Relaxed point defects in Ba3MoO6 (P21/c)

Each is one defect in a periodic cell, named by the atoms that it adds and removes. Nearby atoms may have rearranged, and its site needn't be the most stable one. Unless it was free, the lattice is the bulk crystal's, which may come from another functional.

One Ba vacancy (Ba23Mo8O48, charge -2), loosely relaxed in r2SCAN:
79
Lattice="-12.2848 0 -0.0169 -6.0301 6.2861 8.7376 6.0301 6.2861 -8.7376" pbc="T T T"
Ba -3.429 5.969 -6.688
Ba 3.087 6.028 -6.686
O -6.676 6.398 -6.198
O -0.741 6.517 -6.191
O 0.997 4.732 -4.931
O -5.156 4.666 -4.846
O 1.503 7.355 -4.839
O -4.636 7.367 -4.748
Mo -6.186 6.272 -4.387
Mo -0.046 6.291 -4.407
Ba 3.017 9.426 -4.371
O -7.7 5.15 -3.984
O -1.55 5.152 -3.999
O -7.232 7.816 -3.897
O -1.003 7.873 -3.837
O -5.57 6.043 -2.557
O 0.541 6.004 -2.569
Ba -0.058 3.318 -2.157
Ba -6.213 3.391 -2.202
Ba -9.191 6.527 -2.234
Ba -2.982 6.526 -2.234
Ba -6.253 9.691 -2.206
Ba -0.096 9.922 -1.957
O -9.729 2.947 -1.855
O -9.798 9.205 -1.874
O -3.6 2.94 -1.818
O -3.671 9.136 -1.841
O -8.172 4.745 -0.544
O -2.032 4.725 -0.48
O -8.187 11.001 -0.494
O -7.697 8.321 -0.425
O -1.552 8.319 -0.365
O -2.124 10.969 -0.433
O -7.593 2.103 -0.337
O -1.514 2.058 -0.296
Mo -3.034 3.142 0.012
Mo -9.172 3.16 -0.006
Ba -12.284 6.285 -0.015
Ba -6.137 6.282 -0.012
Mo -9.244 9.423 -0.038
Mo -3.106 9.41 -0.018
O -10.732 4.245 0.332
O -10.759 10.514 0.268
O -4.684 10.466 0.313
O -10.147 1.597 0.407
O -4.584 4.238 0.399
O -10.251 7.84 0.45
O -4.09 1.564 0.468
O -4.11 7.83 0.524
O -8.611 3.437 1.816
O -2.479 3.364 1.848
O -8.68 9.62 1.793
O -2.545 9.622 1.83
Ba -12.18 2.635 1.929
Ba -12.216 9.25 2.121
Ba -6.032 2.873 2.183
Ba -3.098 6.047 2.208
Ba -9.289 6.05 2.203
Ba -6.06 9.182 2.187
O -6.705 6.528 2.532
O -12.834 6.574 2.549
O -11.281 4.699 3.799
O -5.046 4.751 3.866
O -10.733 7.418 3.965
O -4.577 7.418 3.961
Ba -9.158 3.144 4.356
Mo -12.232 6.277 4.381
Mo -6.092 6.295 4.363
Ba -9.152 9.423 4.36
Ba -3.012 9.422 4.364
O -7.642 5.202 4.723
O -13.781 5.211 4.811
O -7.12 7.898 4.824
O -13.269 7.837 4.919
O -11.53 6.044 6.161
O -5.598 6.16 6.172
Ba -15.365 6.542 6.655
Ba -8.845 6.603 6.668
Ba -12.167 6.284 8.723

O in place of one Ba atom (Ba23Mo8O49, charge -2), loosely relaxed in r2SCAN:
80
Lattice="-12.2848 0 -0.0169 -6.0301 6.2861 8.7376 6.0301 6.2861 -8.7376" pbc="T T T"
Ba -3.484 5.951 -6.637
Ba 2.902 6.017 -6.365
O -0.015 6.157 -6.345
O -6.317 6.266 -6.214
O 1.433 7.587 -4.624
O -4.788 4.897 -4.485
O -1.355 7.761 -4.532
Mo -0.093 6.381 -4.417
O -4.866 7.746 -4.442
O -7.539 4.875 -4.283
O 1.347 4.879 -4.279
O -1.41 5.007 -4.305
Mo -6.216 6.307 -4.346
O -7.591 7.647 -4.199
O -5.881 6.254 -2.472
O 0.032 6.516 -2.513
Ba -9.47 6.508 -2.427
Ba -3.081 6.549 -2.364
Ba -5.914 9.263 -2.352
Ba -5.999 3.45 -2.284
Ba -0.032 3.675 -2.048
O -3.431 2.776 -1.875
O -3.032 9.397 -1.93
O -9.77 9.638 -1.863
Ba -0.084 9.465 -1.556
O -9.999 2.419 -1.452
O -8.25 4.515 -1.24
O -7.742 8.188 -0.734
O -2.077 4.798 -0.586
O -7.56 2.127 -0.181
O -1.392 2.173 -0.239
O -4.328 7.787 -0.166
Mo -9.068 9.277 -0.126
O -8.198 10.95 -0.137
Mo -3.004 3.157 -0.037
Mo -9.084 3.277 -0.002
O -10.396 7.866 0.027
Mo -3.22 9.366 0.015
O -4.785 10.432 -0.006
O -11.108 11.678 -0.044
O -4.661 4.164 0.098
O -10.632 4.438 0.142
Ba -6.488 6.017 0.101
O -1.683 8.17 0.155
O -2.04 10.843 0.172
O -3.961 1.527 0.463
O -10.827 10.383 0.592
Ba -12.486 6.147 0.702
O -9.743 2.171 1.402
O -8.139 4.266 1.429
O -8.723 9.141 1.723
O -2.544 3.585 1.776
Ba -3.523 6.339 1.91
Ba -12.255 2.58 1.95
Ba -6.019 2.648 1.956
O -3.316 9.326 2.002
Ba -9.34 6.477 2.123
Ba -12.633 9.642 2.296
Ba -5.997 9.679 2.356
O -6.433 7.071 2.463
O -11.455 5.045 3.138
O -13.545 6.842 3.085
O -5.454 4.773 3.379
O -11.161 7.745 3.747
Ba -9.141 3.49 3.966
Mo -6.152 6.343 4.248
Ba -3.175 3.52 4.284
O -8.03 5.884 4.319
O -4.293 6.923 4.337
Mo -12.275 6.269 4.446
Ba -9.028 9.127 4.376
Ba -15.227 9.06 4.746
O -6.606 8.104 4.945
O -13.409 4.87 5.118
O -10.94 5.806 5.739
O -13.139 7.46 5.705
O -5.992 5.529 5.947
Ba -15.666 6.155 6.745
Ba -8.365 6.37 6.972
Ba -12.11 6.326 8.09

One interstitial O atom (Ba24Mo8O49, charge -2), loosely relaxed in r2SCAN:
81
Lattice="-12.2763 0 -0.0093 -6.0313 6.2912 8.742 6.0313 6.2912 -8.742" pbc="T T T"
Ba 3.009 5.99 -6.59
O -1.535 7.691 -6.642
Ba -3.202 5.933 -6.445
O -6.519 6.595 -6.257
O 0.106 5.657 -6.113
O -5.273 4.615 -4.757
O 1.58 7.277 -4.678
O -4.564 7.297 -4.505
Mo -0.025 6.231 -4.351
Mo -6.21 6.301 -4.387
O -7.861 5.343 -4.321
Ba -9.273 9.418 -4.341
O 0.95 4.448 -4.193
O -1.722 5.325 -4.098
O -7.148 7.933 -3.953
O -0.928 7.855 -3.904
Ba -9.256 3.196 -3.829
O -5.813 5.989 -2.528
O 0.392 6.134 -2.462
Ba -9.31 6.62 -2.38
Ba -6.043 3.185 -2.286
Ba -0.318 3.467 -2.154
Ba -3.166 6.682 -2.231
Ba -6.065 9.64 -2.097
Ba -0.274 9.698 -2.133
O -3.401 2.729 -1.855
O -3.292 9.464 -1.946
O -9.951 9.344 -1.822
O -10.391 2.299 -1.517
O -8.469 4.398 -1.423
O -7.943 1.926 -0.787
O -7.866 8.211 -0.585
O -2.161 4.775 -0.498
O -8.138 10.933 -0.522
O -1.575 8.356 -0.169
O -1.918 11.05 -0.164
Mo -9.264 3.136 -0.114
Ba -6.571 6.008 -0.062
Ba -11.929 0.34 -0.047
O -1.478 2.147 -0.029
Mo -3.098 3.157 0
Ba -0.035 6.305 0.022
Mo -9.239 9.436 -0.018
Mo -3.118 9.489 -0.02
O -4.737 4.202 0.056
O -4.283 7.931 0.116
O -4.609 10.634 0.139
Ba -6.322 0.153 0.2
O -10.72 4.369 0.211
O -4.12 1.622 0.525
O -10.371 7.957 0.537
O -10.678 10.632 0.468
O -10.121 1.992 1.157
O -8.203 4.058 1.207
O -8.505 9.493 1.766
O -2.755 3.583 1.86
O -2.887 9.5 1.926
Ba -3.245 6.272 2.076
Ba -12.385 9.283 2.133
Ba -5.812 3.061 2.234
Ba -12.35 3.138 2.27
Ba -9.213 6.312 2.292
Ba -5.796 9.292 2.303
O -6.479 6.567 2.496
O -12.851 6.354 2.556
Ba -8.924 2.918 3.677
O -10.927 4.866 3.829
O -4.843 4.869 3.951
O -10.817 7.564 4.002
O -4.565 7.477 4.13
Ba -9.119 9.458 4.32
Mo -12.181 6.248 4.373
Mo -6.071 6.309 4.368
O -7.54 5.058 4.515
O -13.506 4.91 4.764
O -13.387 7.68 4.796
O -7.233 7.755 4.855
O -5.678 5.983 6.219
O -11.64 6.137 6.212
Ba -15.216 6.277 6.366
Ba -9.026 6.241 6.55
